Relaxed surfaces of SrAg2Si2 (I4/mmm)

Miller indices refer to the conventional cell with roughly a = 4.4 Å, c = 10.6 Å. A slab's termination, or an adsorbate's site, needn't be the most stable one. Unless it was free, the lattice is the bulk crystal's, which may come from another functional.

A (112) slab (12 Ag, 12 Si and 6 Sr atoms), relaxed in r2SCAN:
30
Lattice="6.0999 0 0 0 6.2022 0 0 0 29.9367" pbc="T T F"
Si 3.526 0 7.665
Sr 4.518 3.101 8.246
Ag 1.553 1.421 8.475
Ag 1.553 4.781 8.475
Si 5.459 0 8.844
Si 1.948 3.101 10.35
Ag 6.014 1.545 10.957
Ag 6.014 4.657 10.957
Sr 3.01 0 11.052
Si 3.98 3.101 11.512
Si 0.363 0 13.031
Ag 4.424 1.562 13.637
Sr 1.383 3.101 13.631
Ag 4.424 4.64 13.637
Si 2.368 0 14.23
Si 4.896 3.101 15.706
Sr 5.881 0 16.306
Ag 2.84 1.539 16.3
Ag 2.84 4.663 16.3
Si 0.801 3.101 16.906
Si 3.284 0 18.425
Sr 4.254 3.101 18.885
Ag 1.25 1.556 18.98
Ag 1.25 4.647 18.98
Si 5.315 0 19.587
Si 1.805 3.101 21.093
Ag 5.711 1.68 21.461
Ag 5.711 4.522 21.461
Sr 2.746 0 21.69
Si 3.738 3.101 22.272

A (101) slab (16 Ag, 16 Si and 8 Sr atoms), relaxed in r2SCAN:
40
Lattice="6.0999 0 0 -2.9468 8.1849 0 0 0 31.5886" pbc="T T F"
Sr -2.883 8.177 7.914
Ag 3.144 1.162 8.992
Ag -1.41 5.22 8.993
Si 0.523 6.833 9.081
Si -0.963 2.737 9.206
Si 2.475 6.064 10.125
Si 0.989 1.997 10.196
Ag 3.02 3.559 10.655
Ag -1.526 7.61 10.773
Sr 4.522 0.601 11.81
Sr 0.016 4.697 11.775
Ag 3.035 5.862 12.74
Ag 1.477 1.8 12.788
Si 3.525 3.347 13.297
Si -1.015 7.433 13.325
Si -0.582 2.572 14.212
Si 1.002 6.667 14.204
Ag 5.992 0.044 14.813
Ag 1.47 4.13 14.793
Sr 2.949 1.214 15.801
Sr -1.579 5.308 15.788
Ag -0.099 2.392 16.796
Ag 1.478 6.478 16.776
Si 1.953 3.95 17.377
Si -2.578 8.04 17.384
Si 3.945 3.175 18.292
Si -0.562 7.274 18.264
Ag 4.435 0.66 18.848
Ag -0.107 4.722 18.8
Sr 1.354 1.825 19.814
Sr 2.948 5.921 19.779
Ag -0.05 7.096 20.816
Ag 4.45 2.962 20.933
Si 0.382 4.525 21.392
Si 4.995 0.458 21.464
Si 2.333 3.784 22.383
Si -2.1 7.873 22.508
Ag 2.78 1.302 22.596
Ag -1.774 5.36 22.596
Sr 1.306 6.53 23.674

A (110) slab (20 Ag, 20 Si and 10 Sr atoms), relaxed in r2SCAN:
50
Lattice="6.2022 0 0 0 10.5057 0 0 0 30.9056" pbc="T T F"
Ag 1.551 7.879 8.045
Ag 4.652 7.879 8.045
Si 3.101 6.232 9.115
Si 0 9.527 9.115
Sr 3.101 0.225 9.194
Sr 0 5.027 9.194
Si 0 1.285 9.316
Si 3.101 3.967 9.316
Ag 1.551 2.626 10.829
Ag 4.652 2.626 10.829
Ag 1.551 7.879 10.853
Ag 4.652 7.879 10.853
Si 0 6.414 12.337
Si 3.101 9.345 12.337
Si 3.101 1.156 12.353
Si 0 4.097 12.353
Sr 3.101 5.275 12.354
Sr 0 10.483 12.354
Ag 1.551 2.626 13.917
Ag 4.652 2.626 13.917
Ag 1.551 7.879 13.91
Ag 4.652 7.879 13.91
Sr 3.101 0 15.453
Si 0 1.163 15.455
Si 3.101 4.09 15.455
Sr 0 5.253 15.453
Si 3.101 6.415 15.451
Si 0 9.343 15.451
Ag 1.551 2.626 16.995
Ag 4.652 2.626 16.995
Ag 1.551 7.879 16.989
Ag 4.652 7.879 16.989
Sr 0 0.022 18.552
Si 3.101 1.161 18.568
Si 0 4.092 18.568
Sr 3.101 5.231 18.552
Si 0 6.409 18.553
Si 3.101 9.35 18.553
Ag 1.551 2.626 20.053
Ag 4.652 2.626 20.053
Ag 1.551 7.879 20.077
Ag 4.652 7.879 20.077
Si 3.101 6.538 21.589
Si 0 9.22 21.589
Sr 0 5.478 21.712
Sr 3.101 10.28 21.712
Si 0 0.979 21.79
Si 3.101 4.274 21.79
Ag 1.551 2.626 22.86
Ag 4.652 2.626 22.86

A (103) slab (12 Ag, 12 Si and 6 Sr atoms), relaxed in r2SCAN:
30
Lattice="4.3856 0 0 -2.1928 8.4183 0 0 0 30.4509" pbc="T T F"
Ag 2.193 1.711 8.028
Si 0 7.564 8.185
Sr 2.193 5.16 8.378
Si 0 2.75 8.679
Ag 0 0.09 8.951
Si 0 4.005 10.636
Ag 0 6.611 10.568
Sr 2.193 1.585 11.154
Si 2.193 7.54 11.563
Ag 2.193 4.904 11.803
Ag 0 3.227 13.164
Si 0 0.61 13.377
Sr 0 6.556 13.9
Si 2.193 4.125 14.306
Ag 2.193 1.483 14.553
Ag 2.193 8.201 15.898
Si 2.193 5.558 16.145
Sr 0 3.127 16.551
Si 2.193 0.655 17.074
Ag 0 6.457 17.287
Ag 2.193 4.779 18.648
Si 2.193 2.143 18.888
Sr 2.193 8.098 19.297
Si 0 5.679 19.815
Ag 0 3.072 19.883
Ag 2.193 1.175 21.5
Si 0 6.933 21.772
Sr 2.193 4.523 22.073
Si 0 2.12 22.266
Ag 2.193 7.973 22.423
